Crystal record: SrAuSn2Ge (I4mm)

This crystal was modelled from SrAuIn2Ge (I4mm; itself a constructed crystal) by replacing In by Sn.

Method
VASP relaxed the cell in r2SCAN, with PBE PAW potentials (Ge_d, Sr_sv, Sn_d, Au), a 500 eV cutoff, Gaussian smearing of 0.1 eV. A copy was also relaxed with PBEsol (GPAW), the machine-learned potential PET-OMAD-S and BEEF-vdW (VASP).

Computing times, on virtual CPUs of a shared Intel Xeon server
Method | k-points | One run
r2SCAN (VASP) | 8×8×8 | not given
r2SCAN (GPAW) | 8×8×8 | 8.1 min on 2 CPUs
PBEsol (GPAW) | 8×8×8 | 3.3 min on 2 CPUs
BEEF-vdW (VASP) | 8×8×8 | not given
PET-OMAD-S | n/a | under 1 s on 1 CPU
One run is the wall time to compute the 5-atom cell from scratch, at fixed geometry with those k-points, plus any analysis of its bands, orbitals and charges, which differs between methods.

BEEF-vdW is a GGA with nonlocal correlation for dispersion forces, fitted with surface chemistry in mind. The density of states is a broadened average over interpolated bands, and can be 20% or more from the value at the Fermi level itself.

Structure
data_SrAuSn2Ge
_symmetry_space_group_name_H-M 'I4mm'
_symmetry_Int_Tables_number 107
_cell_length_a 4.835
_cell_length_b 4.835
_cell_length_c 10.894
_cell_angle_alpha 90
_cell_angle_beta 90
_cell_angle_gamma 90
loop_
_atom_site_label
_atom_site_fract_x
_atom_site_fract_y
_atom_site_fract_z
Ge1 0 0 0.3915
Sr1 0 0 0.996
Sn1 0 0.5 0.2512
Au1 0 0 0.6229

Properties
Property | Method and value
Formation energy (eV/atom) | r2SCAN gives −0.436, PBEsol gives −0.478, PET-OMAD-S gives −0.476, BEEF-vdW gives −0.374
Volume per atom (Å³) | r2SCAN gives 25.47, PBEsol gives 24.92, PET-OMAD-S gives 24.99, BEEF-vdW gives 27.07
Bulk modulus (GPa) | PET-OMAD-S gives 58
Density of states at E_F (states/eV per atom) | r2SCAN gives 0.23, PBEsol gives 0.27, BEEF-vdW gives 0.36

It has no band gap in r2SCAN.

Stability
At 0 K, PET-OMAD-S finds no imaginary vibration in a supercell of 40 atoms.